Relaxed structures from a DFT study of interstitial H near the interface of SiO2 on Si0.75Ge0.25(110) strained to Si

They can include metastable forms and reference structures, such as a clean host or a free molecule. Learned potentials proposed many of the starting structures, and made any amorphous part.

A periodic cell (Ge24H7O73Si128, net moment 1 μB), relaxed in HSE06:
232
Lattice="10.8886 0 0 0 11.5491 0 -0.1192 0.8476 31.2664" pbc="T T T"
Si 8.071 2.117 0.319
Si 1.48 4.09 0.532
Si 1.482 0.335 0.62
H 9.545 2.144 0.58
Si 7.994 6.052 0.6
Si 2.898 2.217 0.744
Si 2.866 6.026 0.672
Si 1.492 7.909 0.673
Si 2.739 9.903 0.727
Si 6.71 0.247 0.778
Si 6.832 4.057 0.838
Si 6.72 8.003 0.846
Si 8.074 9.905 0.796
Si 0.025 0.301 2.547
Si 0.042 4.142 2.495
Si 9.51 6.036 2.46
Ge 0.034 7.961 2.582
Si 9.543 9.931 2.62
Si 5.413 0.265 2.722
Si 4.074 5.999 2.691
Si 4.041 9.917 2.689
Si 4.07 2.169 2.753
Si 9.593 2.218 2.794
Ge 5.478 4.075 2.78
Ge 5.41 7.971 2.801
Si 1.324 4.166 4.506
Si 8.221 6.043 4.493
Si 1.274 0.256 4.561
Si 6.793 0.284 4.614
Ge 2.645 2.194 4.628
Si 8.159 2.192 4.635
Si 2.72 6.038 4.598
Si 1.347 7.94 4.605
Ge 2.698 9.901 4.642
Ge 8.199 9.902 4.606
Si 6.869 4.135 4.684
Si 6.841 7.939 4.68
Si -0.011 0.233 6.525
Ge 0.007 4.148 6.508
Si 4.103 6.047 6.517
Si 9.523 6.087 6.46
Si 0.008 7.975 6.541
Si 5.474 0.25 6.561
Ge 4.096 2.205 6.587
Ge 9.501 2.161 6.592
Si 5.482 4.149 6.57
Si 5.461 7.967 6.585
Si 4.109 9.89 6.582
Si 9.537 9.88 6.58
Ge 8.148 6.06 8.421
Ge 1.367 0.258 8.485
Si 6.811 0.258 8.491
Si 2.718 2.217 8.529
Si 8.138 2.185 8.539
Si 1.355 4.105 8.493
Si 6.794 4.1 8.501
Ge 2.732 6.052 8.481
Si 1.35 7.995 8.481
Si 6.773 8.003 8.533
Si 2.758 9.864 8.511
Si 8.17 9.893 8.498
Si 9.506 2.183 10.441
Si 0.005 4.08 10.42
Si 4.092 6.086 10.435
Ge 9.561 6.058 10.402
Si 0.031 8.019 10.433
Si 9.528 9.898 10.418
Si -0.02 11.815 10.447
Ge 5.418 11.807 10.443
Si 4.026 2.197 10.462
Ge 5.429 4.123 10.46
Si 5.449 7.983 10.483
Si 4.051 9.853 10.477
Si 2.691 2.182 12.389
Si 8.142 2.189 12.351
Si 1.335 4.097 12.357
Si 6.792 4.09 12.414
Ge 8.147 6.049 12.385
Ge 2.688 6.065 12.356
Si 1.318 8.02 12.408
Si 6.756 7.989 12.44
Si 2.722 9.894 12.42
Ge 8.172 9.896 12.389
Si 1.36 11.799 12.361
Si 6.786 11.831 12.403
Si 4.064 2.166 14.296
Ge 9.533 2.214 14.273
Si 5.429 4.068 14.322
Si 0.021 4.15 14.299
Ge 4.109 6.066 14.336
Si 9.544 6.061 14.306
Ge 0.026 11.775 14.346
Si 5.426 11.822 14.32
Si -0.019 7.979 14.352
Si 5.437 8.032 14.397
Si 4.041 9.916 14.389
Si 9.494 9.86 14.378
Si 2.781 2.162 16.249
Si 1.465 4.095 16.154
Si 6.75 4.087 16.246
Ge 8.087 6.052 16.192
Si 6.764 11.823 16.249
Ge 8.209 2.19 16.287
Si 2.729 6.034 16.266
Si 8.086 9.906 16.262
Si 1.358 11.845 16.332
Ge 1.306 7.972 16.365
Si 6.7 8.017 16.389
Si 2.714 9.921 16.369
Si 0.202 4.194 18.075
Si 9.525 5.934 18.052
Si 4.12 2.175 18.191
Si 9.677 2.329 18.194
Si 5.447 4.1 18.201
Si 4.041 5.979 18.197
Si 9.408 9.973 18.178
Si 5.456 11.793 18.199
Si 10.66 7.974 18.252
Si -0.029 11.811 18.258
Si 5.283 7.942 18.357
Si 4.006 9.973 18.365
H 3.201 2.173 19.367
O 8.662 2.757 19.42
O 8.605 5.497 19.352
O 1.057 4.338 19.491
O 6.434 11.737 19.522
O 6.394 4.087 19.552
O 3.129 5.957 19.563
O 8.522 10.116 19.565
O 0.867 11.586 19.618
O 3.134 10.275 19.741
O 6.076 7.681 19.795
Si 7.96 4.128 19.93
Si 1.929 5.332 20.433
Si 0.296 7.924 20.527
Si 7.413 10.867 20.462
Si 1.785 10.651 20.569
O 1.04 6.554 20.996
O 1.092 9.257 20.985
H 9.871 7.953 21.194
Si 6.091 8.199 21.32
O 6.622 9.725 21.289
O 8.196 4.159 21.499
O 8.063 11.895 21.52
O 2.51 4.514 21.685
O 1.98 11.465 21.937
O 4.619 8.214 22.007
O 6.983 7.228 22.278
O 3.102 2.103 22.584
O 4.954 3.983 22.603
Si 3.36 3.687 22.752
Si 8.7 4.608 22.942
Si 7.695 0.835 23.016
O 6.61 2.019 23.028
O 9.17 6.164 23.007
Si 2.085 0.981 23.143
O 9.951 3.711 23.391
Si 8.099 7.295 23.463
O 0.705 1.694 23.598
Si 6.082 3.413 23.629
Si 4.44 8.338 23.613
O 8.413 8.889 23.623
O 9.036 1.27 23.774
O 7.009 11.171 23.798
O 7.367 4.375 23.854
O 3.209 9.291 23.985
Si 10.213 2.3 24.141
O 4.102 6.873 24.232
O 5.822 8.918 24.238
O 2.931 4.039 24.282
Si 7.226 9.711 24.4
O 2.666 11.78 24.458
O 0.784 10.066 24.825
H 0.356 9.214 24.905
O 7.83 6.899 25.03
Si 2.377 10.27 24.969
O 5.33 3.255 25.064
Si 3.883 3.783 25.576
O 10.144 2.59 25.74
Si 3.595 6.685 25.762
O 1.989 6.913 25.872
O 7.598 9.901 25.959
O 10.293 7.257 26.124
O 9.137 4.965 26.269
O 4.003 5.222 26.315
Si 8.825 6.546 26.259
O 3.234 2.675 26.539
O 2.857 10.026 26.502
H 6.725 12.232 26.542
O 4.335 7.834 26.608
Si 9.419 3.493 26.87
Si 0.791 7.04 26.943
Si 6.781 10.847 27.004
O 5.302 10.265 27.156
O 7.983 2.897 27.345
Si 4.058 9.277 27.285
O 8.134 7.072 27.615
O 1.291 1.304 27.775
Si 2.567 2.272 27.941
O 0.758 5.757 27.894
O 1.063 8.285 27.922
O 10.341 3.594 28.207
O 7.478 10.766 28.459
O 9.831 11.986 28.565
Si 7.22 3.382 28.69
O 2.063 3.625 28.678
O 9.719 9.381 28.712
O 5.684 2.902 28.776
Si 0.682 4.451 28.815
O 7.228 4.979 28.766
O 3.601 1.46 28.894
Si 7.388 6.559 28.943
O 3.855 8.926 28.856
Si 0.503 12.108 28.968
O 5.915 7.212 29.07
Si 0.392 9.171 29.075
O 1.114 10.617 29.133
Si 8.935 10.743 29.099
Si 4.742 2.119 29.833
O 8.006 2.779 29.95
Si 4.752 8.015 29.856
O 8.303 6.899 30.251
O 0.631 1.31 30.401
O 0.495 4.844 30.377
O 0.516 8.522 30.545
O 3.775 6.983 30.639
O 5.6 1.058 30.698
O 8.878 10.818 30.704
O 3.979 3.102 30.868
O 5.489 8.999 30.9
H 3.563 10.794 30.853
H 5.719 4.94 30.998

A periodic cell (Ge24H7O73Si128, charge -1), relaxed in HSE06:
232
Lattice="10.8886 0 0 0 11.5491 0 -0.1192 0.8476 31.2664" pbc="T T T"
H 9.626 2.797 0.111
Si 8.254 2.232 0.419
Si 1.467 0.339 0.642
Si 1.47 4.099 0.557
Si 7.972 6.068 0.632
Si 2.862 6.025 0.703
Si 1.494 7.912 0.694
Si 2.734 9.912 0.742
Si 6.768 0.367 0.755
Si 2.885 2.222 0.758
Si 6.823 4.057 0.833
Si 8.051 9.961 0.805
Si 6.727 8.034 0.85
Si 10.863 0.351 2.544
Si 10.871 4.081 2.481
Si 9.511 6.021 2.465
Si 9.4 2.202 2.588
Ge 0.013 7.963 2.586
Si 9.54 9.947 2.616
Si 5.446 0.284 2.703
Si 4.079 6.008 2.71
Si 4.054 9.945 2.69
Si 4.077 2.171 2.757
Ge 5.479 4.083 2.777
Ge 5.404 7.987 2.798
Si 1.253 0.268 4.539
Si 1.298 4.159 4.474
Si 8.21 6.035 4.49
Si 6.788 0.297 4.62
Ge 2.635 2.197 4.62
Si 8.185 2.178 4.596
Si 2.696 6.033 4.593
Si 1.343 7.948 4.598
Ge 2.686 9.918 4.629
Ge 8.19 9.91 4.601
Si 6.875 4.112 4.68
Si 6.841 7.941 4.674
Si -0.015 0.238 6.516
Ge 0.002 4.143 6.493
Si 4.093 6.043 6.506
Si 9.521 6.086 6.451
Si 0.001 7.979 6.535
Si 5.464 0.251 6.557
Ge 4.087 2.206 6.579
Ge 9.489 2.161 6.568
Si 5.478 4.148 6.558
Si 5.449 7.968 6.572
Si 4.097 9.892 6.572
Si 9.531 9.885 6.573
Ge 8.143 6.061 8.411
Ge 1.363 0.258 8.475
Si 6.805 0.261 8.484
Si 2.714 2.218 8.524
Si 8.137 2.186 8.522
Si 1.347 4.104 8.481
Si 6.788 4.1 8.492
Ge 2.727 6.05 8.473
Si 1.345 7.994 8.474
Si 6.765 8.004 8.522
Si 2.752 9.863 8.506
Si 8.163 9.895 8.491
Si 9.499 2.182 10.429
Si 0 4.079 10.41
Si 4.088 6.086 10.428
Ge 9.555 6.057 10.392
Si 0.026 8.018 10.428
Si 9.523 9.897 10.41
Si -0.023 11.815 10.438
Ge 5.416 11.808 10.438
Si 4.021 2.197 10.457
Ge 5.426 4.122 10.454
Si 5.446 7.982 10.477
Si 4.048 9.852 10.471
Si 8.14 2.188 12.342
Si 1.329 4.096 12.349
Ge 2.684 6.063 12.349
Si 2.688 2.181 12.385
Si 6.789 4.089 12.409
Ge 8.145 6.048 12.38
Si 1.314 8.02 12.403
Si 6.753 7.987 12.435
Si 2.719 9.894 12.416
Ge 8.17 9.895 12.384
Si 1.355 11.798 12.354
Si 6.782 11.83 12.399
Si 4.061 2.164 14.293
Ge 9.53 2.212 14.266
Si 0.019 4.149 14.294
Si 5.428 4.066 14.319
Ge 4.106 6.064 14.33
Si 9.541 6.059 14.303
Si -0.02 7.977 14.349
Ge 0.025 11.773 14.342
Si 5.425 11.82 14.318
Si 5.435 8.031 14.393
Si 4.038 9.915 14.386
Si 9.491 9.858 14.375
Si 1.465 4.094 16.15
Si 2.783 2.161 16.248
Si 6.748 4.085 16.245
Ge 8.084 6.051 16.19
Si 6.761 11.82 16.248
Ge 8.208 2.187 16.281
Si 2.731 6.031 16.264
Si 8.084 9.903 16.262
Si 1.359 11.843 16.329
Ge 1.306 7.969 16.362
Si 6.696 8.015 16.389
Si 2.715 9.919 16.37
Si 9.522 5.93 18.048
Si 0.199 4.19 18.068
Si 4.122 2.173 18.191
Si 9.675 2.325 18.187
Si 5.451 4.098 18.204
Si 4.042 5.976 18.196
Si 10.658 7.97 18.248
Si 9.408 9.972 18.175
Si 5.457 11.79 18.201
Si -0.028 11.809 18.254
Si 5.284 7.939 18.361
Si 4.003 9.972 18.37
H 3.204 2.172 19.369
O 8.662 2.752 19.415
O 8.608 5.493 19.353
O 1.053 4.334 19.486
O 6.434 11.732 19.526
O 6.398 4.085 19.556
O 3.128 5.949 19.562
O 8.529 10.121 19.567
O 0.863 11.583 19.617
O 3.132 10.279 19.748
O 6.08 7.676 19.798
Si 7.965 4.123 19.932
Si 1.926 5.324 20.429
Si 0.292 7.916 20.523
Si 7.417 10.865 20.465
Si 1.779 10.648 20.571
O 1.039 6.548 20.993
O 1.089 9.25 20.978
H 9.87 7.943 21.195
Si 6.099 8.193 21.325
O 6.632 9.718 21.289
O 8.212 4.149 21.499
O 8.063 11.894 21.526
O 2.503 4.502 21.679
O 1.959 11.458 21.944
O 4.625 8.212 22.008
O 6.989 7.221 22.283
O 3.086 2.09 22.583
O 4.945 3.963 22.592
Si 3.351 3.674 22.749
Si 8.699 4.598 22.949
Si 7.693 0.825 23.026
O 6.607 2.009 23.036
O 9.17 6.154 23.015
Si 2.072 0.97 23.154
O 9.942 3.698 23.41
Si 8.098 7.282 23.48
O 0.696 1.684 23.619
Si 6.072 3.406 23.628
Si 4.444 8.33 23.615
O 8.416 8.875 23.634
O 9.032 1.258 23.788
O 7.354 4.373 23.843
O 7.006 11.155 23.794
O 3.219 9.291 23.984
Si 10.204 2.29 24.171
O 4.095 6.862 24.221
O 5.828 8.902 24.24
O 2.922 4.03 24.275
Si 7.229 9.7 24.411
O 2.665 11.768 24.461
O 0.791 10.053 24.824
O 7.827 6.881 25.042
H 0.353 9.215 24.971
Si 2.384 10.258 24.98
O 5.32 3.258 25.06
Si 3.87 3.776 25.577
O 10.132 2.576 25.765
Si 3.582 6.685 25.753
O 1.981 6.944 25.851
O 7.604 9.898 25.964
O 10.276 7.243 26.133
O 9.126 4.94 26.281
O 3.974 5.219 26.308
Si 8.812 6.522 26.283
O 3.228 2.656 26.525
O 2.865 10.009 26.508
H 6.724 12.224 26.546
O 4.344 7.826 26.587
Si 9.415 3.478 26.911
Si 0.787 7.036 26.936
Si 6.787 10.842 27.017
O 5.31 10.249 27.155
Si 4.07 9.257 27.291
O 7.997 2.871 27.404
O 8.114 7.036 27.634
O 1.307 1.288 27.78
O 0.788 5.728 27.841
Si 2.583 2.257 27.944
O 1.051 8.27 27.928
O 10.361 3.594 28.227
O 7.487 10.761 28.465
O 9.845 11.974 28.566
O 2.084 3.616 28.664
O 9.721 9.378 28.725
O 5.69 2.943 28.803
Si 7.261 3.33 28.788
Si 0.714 4.454 28.812
O 3.632 1.462 28.885
O 7.344 4.933 28.871
O 3.872 8.886 28.852
Si 7.402 6.525 28.991
Si 0.515 12.098 28.977
O 5.903 7.135 29.084
Si 0.392 9.162 29.09
O 1.124 10.604 29.13
Si 8.941 10.743 29.12
Si 4.749 2.14 29.85
Si 4.762 7.978 29.868
O 7.968 2.634 30.032
O 8.299 6.95 30.281
O 0.645 1.302 30.403
O 0.568 4.91 30.351
O 0.528 8.518 30.556
O 5.589 1.08 30.723
O 3.762 6.98 30.66
O 8.88 10.816 30.719
O 3.945 3.115 30.862
O 5.51 8.981 30.881
H 3.553 10.793 30.862
H 5.693 4.99 31.01

A periodic cell (Ge48H13O146Si256, charge +1), relaxed in HSE06:
463
Lattice="10.8886 11.5491 0 -10.8886 11.5491 0 -0.1192 0.8476 31.2664" pbc="T T T"
Si 1.511 4.103 0.554
Si -2.907 6.106 0.64
Si -9.398 11.883 0.644
Si 1.492 11.87 0.645
Si -2.953 13.718 0.649
Si 1.502 15.65 0.554
Si -2.921 17.627 0.636
Si 2.862 6.047 0.681
Si 1.464 7.908 0.666
Si -8.169 9.888 0.714
Si 2.729 9.886 0.727
Si 2.858 17.591 0.678
Si 1.459 19.456 0.662
Si -4.187 8.048 0.85
Si 6.702 8.025 0.849
Si -2.821 9.946 0.803
Si 8.066 9.924 0.819
Si 7.904 13.71 0.792
Si -7.986 13.761 0.786
Si 2.886 13.757 0.802
Si -4.206 15.687 0.847
Si 6.692 15.71 0.829
Si 6.615 11.741 0.882
Si -4.262 11.776 0.862
Si 0.011 0.292 2.528
Si -1.356 2.21 2.524
Si 0.027 4.144 2.466
Si -1.393 6.037 2.478
Si -0.003 11.857 2.518
Si -1.396 13.757 2.468
Si 0.014 15.675 2.462
Si -1.399 17.574 2.471
Ge 0.017 7.964 2.582
Si -1.355 9.932 2.619
Ge 0.017 19.496 2.582
Si -1.348 21.47 2.627
Si 4.024 6.046 2.717
Si -6.907 9.915 2.701
Si 3.987 9.903 2.711
Si 4.027 17.6 2.709
Ge -5.502 8.002 2.801
Ge 5.393 7.994 2.805
Si -5.542 11.8 2.792
Si 5.334 11.804 2.81
Si -6.839 13.733 2.797
Si 4.041 13.736 2.804
Ge -5.483 15.677 2.822
Ge 5.409 15.673 2.817
Si 1.288 4.167 4.5
Si -2.689 6.055 4.501
Si 1.233 11.822 4.548
Si -2.73 13.747 4.471
Si 8.151 13.747 4.498
Si 1.28 15.715 4.492
Si -2.688 17.594 4.5
Si 2.669 6.054 4.608
Si 1.299 7.948 4.621
Ge -8.243 9.902 4.647
Ge -2.705 9.911 4.604
Ge 8.185 9.903 4.609
Si -9.648 11.82 4.561
Si -4.106 11.844 4.623
Si 6.786 11.837 4.63
Si 2.671 17.594 4.604
Si 1.303 19.491 4.618
Si 6.824 7.943 4.681
Si -4.068 7.954 4.676
Ge 2.643 9.908 4.651
Ge -8.276 13.753 4.651
Ge 2.606 13.755 4.66
Si -4.031 15.682 4.67
Si 6.86 15.69 4.668
Si -0.039 0.242 6.52
Ge -1.417 2.171 6.498
Ge -0.022 4.158 6.5
Si 4.082 6.045 6.507
Si -1.393 6.096 6.469
Si -0.039 11.795 6.514
Ge -1.425 13.719 6.482
Ge -0.023 15.702 6.498
Si -1.393 17.64 6.467
Si 4.081 17.596 6.505
Si -5.456 7.974 6.574
Si -0.027 7.985 6.555
Si 5.433 7.973 6.576
Si -6.803 9.902 6.57
Si -1.378 9.893 6.582
Si 4.085 9.9 6.572
Si -5.429 11.809 6.564
Si 5.458 11.808 6.57
Ge -6.81 13.76 6.596
Ge 4.077 13.759 6.598
Si -5.419 15.698 6.56
Si 5.468 15.698 6.559
Si -0.025 19.527 6.553
Si -1.375 21.436 6.585
Ge -2.767 6.068 8.425
Ge -2.767 17.614 8.424
Si 1.336 4.111 8.483
Ge 2.717 6.056 8.474
Si -4.142 8.012 8.525
Si 1.337 8.002 8.478
Si 6.747 8.009 8.527
Si -8.149 9.875 8.502
Si -2.744 9.902 8.496
Si 2.738 9.876 8.505
Si 8.145 9.898 8.498
Ge -9.541 11.818 8.477
Si -4.097 11.818 8.491
Ge 1.345 11.819 8.473
Si 6.793 11.816 8.494
Si -2.765 13.741 8.469
Si 8.121 13.741 8.476
Si -8.188 13.774 8.533
Si 2.7 13.773 8.536
Si -4.115 15.653 8.494
Si 1.334 15.659 8.481
Si 6.775 15.655 8.493
Ge 2.716 17.603 8.473
Si 1.338 19.55 8.477
Si -1.399 2.19 10.394
Si -0.012 4.087 10.409
Ge -1.342 6.066 10.397
Si 4.079 6.09 10.429
Si 0.018 8.026 10.43
Si -1.376 9.904 10.41
Ge -5.485 11.816 10.443
Si -0.037 11.822 10.436
Ge 5.403 11.815 10.446
Si -1.4 13.739 10.39
Si -0.012 15.635 10.407
Ge -1.342 17.614 10.396
Si 4.078 17.639 10.427
Si 0.019 19.573 10.429
Si -1.376 21.451 10.412
Si -0.037 23.37 10.438
Si -5.459 7.989 10.477
Si 5.43 7.989 10.479
Si -6.854 9.862 10.468
Si 4.034 9.862 10.47
Si -6.879 13.753 10.465
Si 4.011 13.753 10.466
Ge -5.473 15.675 10.458
Ge 5.415 15.676 10.457
Si 1.32 4.103 12.347
Ge 2.676 6.069 12.35
Si -2.756 13.744 12.315
Si 8.133 13.744 12.317
Si 1.32 15.652 12.346
Ge 2.675 17.618 12.348
Ge -2.753 6.057 12.382
Si -4.144 7.996 12.431
Si 1.308 8.025 12.403
Si 6.745 7.995 12.433
Si -8.181 9.902 12.413
Ge -2.726 9.903 12.383
Si 2.707 9.903 12.415
Ge 8.162 9.902 12.385
Si -9.543 11.806 12.354
Si -4.112 11.839 12.398
Si 1.345 11.806 12.353
Si 6.777 11.838 12.401
Si -8.212 13.738 12.39
Si 2.677 13.737 12.391
Si -4.105 15.645 12.408
Si 6.784 15.645 12.407
Ge -2.753 17.605 12.381
Si 1.308 19.574 12.402
Ge -1.363 2.219 14.245
Ge -1.364 13.768 14.244
Si 0.012 4.157 14.29
Si -1.354 6.067 14.303
Ge 4.103 6.069 14.327
Si -0.025 7.983 14.349
Si -5.469 11.828 14.317
Ge 0.019 11.782 14.342
Si 5.419 11.828 14.32
Si -6.831 13.722 14.293
Si 4.058 13.722 14.295
Si -5.464 15.622 14.32
Si 5.424 15.622 14.32
Si 0.011 15.705 14.289
Si -1.355 17.616 14.302
Ge 4.102 17.618 14.325
Si -0.026 19.531 14.348
Ge 0.018 23.331 14.342
Si -5.461 8.038 14.388
Si 5.428 8.038 14.39
Si -6.855 9.922 14.38
Si -1.401 9.865 14.371
Si 4.034 9.923 14.383
Si -1.401 21.414 14.373
Si 1.464 4.102 16.143
Si 1.462 15.65 16.142
Ge -2.811 6.059 16.189
Si -4.13 11.828 16.244
Si 6.759 11.828 16.247
Si -8.107 13.721 16.249
Si -4.145 15.64 16.249
Si 6.744 15.64 16.248
Ge -2.811 17.608 16.188
Si 2.732 6.039 16.262
Si -2.81 9.91 16.252
Si 8.078 9.91 16.255
Si -9.527 11.852 16.325
Si 1.36 11.852 16.327
Ge -2.685 13.745 16.262
Si 2.782 13.721 16.25
Ge 8.204 13.745 16.262
Si 2.73 17.587 16.259
Si -4.197 8.022 16.382
Ge 1.307 7.975 16.359
Si 6.691 8.022 16.385
Si -8.178 9.926 16.363
Si 2.712 9.927 16.367
Ge 1.305 19.523 16.357
Si -1.368 5.94 18.044
Si -1.369 17.489 18.043
Si 0.195 4.2 18.06
Si 0.194 15.749 18.058
Si -1.212 2.33 18.167
Si 4.044 5.985 18.197
Si -0.23 7.979 18.243
Si -1.478 9.978 18.161
Si -5.436 11.796 18.198
Si -0.028 11.817 18.249
Si 5.456 11.797 18.204
Si -6.768 13.73 18.195
Si 4.121 13.73 18.196
Si -1.214 13.88 18.169
Si -5.437 15.655 18.216
Si 5.451 15.655 18.214
Si 4.042 17.533 18.193
Si -0.231 19.527 18.242
Si -1.477 21.528 18.164
Si -0.027 23.366 18.248
Si -5.607 7.948 18.356
Si 5.284 7.948 18.363
Si -6.89 9.978 18.365
Si 4.001 9.979 18.37
O -2.279 5.498 19.349
O -2.282 17.048 19.347
H -7.691 13.721 19.367
H 3.2 13.724 19.37
O -2.243 14.301 19.384
O 8.647 14.3 19.384
O 1.047 4.346 19.478
O -4.46 11.729 19.523
O 6.432 11.732 19.53
O 1.048 15.894 19.475
O 3.12 5.967 19.556
O -2.358 10.123 19.551
O 8.536 10.13 19.556
O -10.032 11.592 19.617
O 0.856 11.593 19.618
O -4.491 15.647 19.571
O 6.399 15.648 19.569
O 3.12 17.516 19.553
O -7.763 10.284 19.741
O 3.126 10.287 19.745
O -4.801 7.687 19.79
O 6.093 7.691 19.795
Si -2.916 4.123 19.921
Si -2.917 15.674 19.923
Si 1.918 5.34 20.419
Si 1.919 16.888 20.416
Si 0.288 7.931 20.519
Si -3.464 10.869 20.452
Si 7.429 10.873 20.459
Si 0.288 19.477 20.518
Si -9.114 10.656 20.567
Si 1.775 10.659 20.57
O 1.03 6.56 20.99
O 1.084 9.263 20.986
O 1.031 18.107 20.99
O 1.083 20.81 20.984
H -1.026 7.96 21.187
H -1.027 19.505 21.184
Si -4.779 8.201 21.315
Si 6.117 8.203 21.322
O -4.233 9.721 21.293
O 6.662 9.724 21.299
O -2.625 4.127 21.485
O -2.812 11.903 21.507
O 8.08 11.907 21.516
O -2.624 15.681 21.486
O 2.497 4.517 21.67
O 2.501 16.063 21.665
O -8.926 11.465 21.944
O 1.962 11.469 21.945
O -6.254 8.231 21.997
O 4.641 8.232 22.002
O -3.901 7.226 22.287
O -3.895 18.778 22.294
O -7.803 13.657 22.579
O 3.087 13.657 22.588
O -5.941 15.525 22.573
O 4.95 15.524 22.574
Si -7.535 15.241 22.73
Si 3.354 15.241 22.73
Si -2.17 4.603 22.933
Si -2.169 16.15 22.938
O -1.71 6.162 23.008
Si -3.189 12.384 23.001
Si 7.7 12.385 23.01
O -4.28 13.564 23.013
O 6.606 13.562 23.024
O -1.706 17.708 23.013
Si -8.807 12.53 23.147
Si 2.078 12.531 23.153
O -0.933 15.263 23.449
O -0.93 3.723 23.452
Si -2.79 7.279 23.477
Si -2.784 18.825 23.487
O 0.702 1.688 23.626
Si -6.436 8.349 23.6
Si 4.456 8.346 23.605
O 0.703 13.237 23.635
Si -4.807 14.965 23.597
Si 6.082 14.968 23.599
O -2.466 8.867 23.66
O -2.461 20.415 23.666
O -3.522 4.381 23.817
O -3.871 11.164 23.776
O 7.025 11.162 23.785
O -1.857 12.819 23.775
O 9.026 12.832 23.793
O -3.527 15.932 23.815
O -7.667 9.302 23.975
O 3.222 9.296 23.978
Si -0.676 2.295 24.166
O 4.11 6.879 24.216
O -5.058 8.919 24.243
Si -0.683 13.838 24.174
O 4.106 18.433 24.214
O 2.935 4.057 24.262
O 5.832 8.92 24.252
O 2.938 15.618 24.259
Si -3.656 9.716 24.403
Si 7.237 9.711 24.408
O -8.209 11.79 24.462
O 2.68 11.786 24.463
H 0.409 9.191 24.725
O 0.801 10.056 24.839
H 0.408 20.747 24.758
O 0.803 21.613 24.848
O -3.055 6.851 25.043
Si -8.489 10.277 24.968
Si 2.396 10.272 24.967
O -5.549 14.821 25.04
O 5.344 14.839 25.047
O -3.051 18.403 25.051
Si -6.993 15.353 25.548
Si 3.894 15.367 25.546
Si 3.609 6.702 25.747
Si 3.609 18.264 25.747
O -0.744 2.556 25.783
O -0.769 14.088 25.782
O 2.005 6.951 25.868
O 2.01 18.528 25.872
O -3.294 9.932 25.962
O 7.596 9.936 25.968
O -0.597 7.176 26.126
O -0.593 18.701 26.142
O 4.005 5.236 26.302
Si -2.072 6.501 26.276
O -1.82 16.435 26.34
O 4.006 16.798 26.302
Si -2.075 18.028 26.289
O -1.807 4.904 26.355
O -7.998 10.037 26.5
O 2.88 10.028 26.5
H -4.22 12.267 26.471
H 6.642 12.263 26.458
O -7.637 14.245 26.517
O 3.261 14.257 26.516
O 4.367 7.843 26.588
O -6.506 7.852 26.581
Si -1.401 3.463 26.937
Si 0.803 7.047 26.935
Si 0.809 18.602 26.947
Si -4.108 10.903 26.986
Si 6.763 10.901 26.977
Si -1.417 14.996 26.953
O -5.56 10.275 27.211
O 5.318 10.267 27.204
Si -6.8 9.28 27.28
Si 4.075 9.272 27.283
O -2.755 7.047 27.633
O -2.741 14.359 27.645
O 8.133 14.368 27.609
O -2.75 18.59 27.642
O -9.51 12.876 27.831
O 1.41 12.861 27.821
O 0.829 5.759 27.888
O 1.014 8.3 27.914
Si -8.229 13.85 27.948
Si 2.666 13.855 27.946
O 0.899 17.343 27.926
O 0.995 19.885 27.899
O -0.386 15.154 28.193
O -0.443 3.582 28.253
O -3.38 10.906 28.427
O 7.489 10.938 28.423
O -0.992 12.041 28.569
O 9.86 12.085 28.602
O 2.166 3.651 28.702
O -1.191 9.445 28.725
O 2.191 15.198 28.719
O -1.207 21.019 28.728
Si 0.789 4.475 28.83
O -7.026 8.881 28.839
O 3.86 8.886 28.845
O -7.138 13.069 28.848
O 3.791 13.083 28.827
Si 0.806 16.027 28.828
Si 7.432 14.959 28.92
O -3.501 16.511 28.942
O -3.446 4.983 28.982
Si -3.445 6.6 29.007
Si -10.343 12.142 28.993
Si 0.567 12.127 28.982
Si -3.42 14.915 29.006
Si -3.46 18.107 29
O -4.963 7.138 29.098
Si 0.369 9.193 29.075
O 1.133 10.618 29.143
Si -1.939 10.832 29.096
Si 8.923 10.843 29.099
O -4.942 14.402 29.096
O -4.966 18.698 29.09
Si 0.352 20.752 29.076
O 5.971 14.422 29.17
O 1.103 22.188 29.162
Si -6.125 7.993 29.852
Si 4.766 7.992 29.85
Si -6.081 13.637 29.929
Si 4.796 13.628 29.954
H -1.639 2.508 30.081
O -2.557 7.023 30.3
O -2.571 14.478 30.327
O 8.385 14.452 30.287
O -2.574 18.542 30.299
O 0.54 4.845 30.384
O -10.283 12.91 30.429
O 0.687 12.877 30.412
O 0.559 16.404 30.381
O 0.484 8.528 30.539
O 0.47 20.084 30.536
O 3.78 6.99 30.657
O -2.042 10.917 30.699
O 8.82 10.96 30.701
O 3.787 18.534 30.659
H -7.342 10.761 30.843
O -5.382 12.477 30.804
O 5.528 12.47 30.802
O -5.372 9 30.861
O 5.513 9 30.867
H 3.558 10.758 30.857
O -6.901 14.62 30.917
O 3.992 14.606 30.943
H 5.605 16.541 30.976
H -5.301 16.579 31
